Relaxed surfaces of BaO2 (Pa-3)

Miller indices refer to the conventional cell with roughly a = 6.0 Å. A slab's termination, or an adsorbate's site, needn't be the most stable one. Unless it was free, the lattice is the bulk crystal's, which may come from another functional.

A (100) slab (8 Ba and 16 O atoms), relaxed in r2SCAN with the first 12 atoms held:
24
Lattice="6.1134 0 0 0 6.1134 0 0 0 25.8305" pbc="T T F"
O 2.626 2.626 10.957
O 0.43 5.683 10.957
Ba 3.057 0 11.387
Ba 0 3.057 11.387
O 5.683 0.43 11.817
O 3.487 3.487 11.817
O 2.626 0.43 14.013
O 0.43 3.487 14.013
Ba 0 0 14.444
Ba 3.057 3.057 14.444
O 5.683 2.626 14.874
O 3.487 5.683 14.874
Ba 0.091 0.17 8.52
Ba 2.966 3.226 8.52
O 0.583 2.786 8.62
O 2.474 5.843 8.62
O 5.275 2.547 8.791
O 3.895 5.604 8.791
O 2.218 2.547 17.04
O 0.838 5.604 17.04
O 3.64 2.786 17.21
O 5.53 5.843 17.21
Ba 3.148 0.17 17.31
Ba 6.022 3.226 17.31

A (110) slab (12 Ba and 24 O atoms), relaxed in r2SCAN with the first 12 atoms held:
36
Lattice="6.1134 0 0 0 8.6456 0 0 0 27.8239" pbc="T T F"
O 0.43 6.484 12.223
O 5.683 1.553 12.831
Ba 3.057 2.161 12.831
O 0.43 2.77 12.831
Ba 3.057 6.484 12.831
O 5.683 6.484 13.44
O 2.626 0 14.384
Ba 0 0 14.993
O 3.487 3.714 14.993
Ba 0 4.323 14.993
O 2.626 4.931 14.993
O 3.487 0 15.601
Ba 2.962 1.379 8.89
Ba 3.135 5.682 8.901
O 0.614 1.81 8.989
O 5.291 1.878 9.018
O 0.803 6.135 9.014
O 5.48 6.131 8.957
O 3.336 7.798 10.214
O 2.773 3.476 10.276
Ba 0.04 3.995 10.558
Ba 6.021 8.324 10.556
O 2.874 0.167 11.172
O 3.357 4.462 11.203
O 0.301 2.022 16.621
O 5.931 6.317 16.652
Ba 3.097 2.489 17.266
Ba 2.964 6.805 17.268
O 5.83 3.008 17.548
O 0.279 7.332 17.61
O 3.86 0.349 18.809
O 2.234 4.606 18.805
O 3.671 4.675 18.835
O 2.423 0.353 18.867
Ba 0.078 0.802 18.923
Ba 6.019 5.106 18.933

A (210) slab (16 Ba and 32 O atoms), relaxed in r2SCAN with the first 18 atoms held:
48
Lattice="6.1134 0 0 0 13.6699 0 0 0 26.1385" pbc="T T F"
O 0.43 4.678 11.019
O 2.626 11.513 11.019
O 2.626 1.559 11.616
O 0.43 8.394 11.616
Ba 0 1.367 12.193
Ba 3.057 8.202 12.193
O 3.487 1.175 12.771
O 5.683 8.01 12.771
O 3.487 4.891 13.368
O 5.683 11.726 13.368
Ba 0 5.468 13.56
Ba 3.057 12.303 13.56
O 2.626 6.045 13.753
O 0.43 12.88 13.753
O 0.43 2.926 14.35
O 2.626 9.761 14.35
Ba 3.057 2.734 14.927
Ba 0 9.569 14.927
O 3.629 2.508 8.438
O 5.541 9.343 8.438
Ba 5.972 2.131 8.457
O 2.191 2.54 8.477
Ba 3.198 8.966 8.457
O 0.866 9.375 8.477
Ba 2.929 0.091 9.571
Ba 0.127 6.926 9.571
O 2.476 6.765 9.811
O 0.581 13.6 9.811
O 3.907 6.766 9.905
O 5.263 13.601 9.905
O 5.704 3.579 10.484
O 3.466 10.414 10.484
Ba 3.051 4.127 10.615
Ba 0.005 10.961 10.615
O 5.832 1.938 15.195
O 3.338 8.773 15.195
O 2.611 0.269 15.745
O 0.446 7.104 15.745
O 5.725 5.977 16.198
Ba 3.065 6.416 16.192
O 3.445 12.812 16.198
Ba 6.105 13.251 16.192
Ba 6.086 3.716 17.111
Ba 3.084 10.551 17.111
O 2.306 4.044 17.195
O 3.736 3.996 17.207
O 5.434 10.831 17.207
O 0.751 10.879 17.195
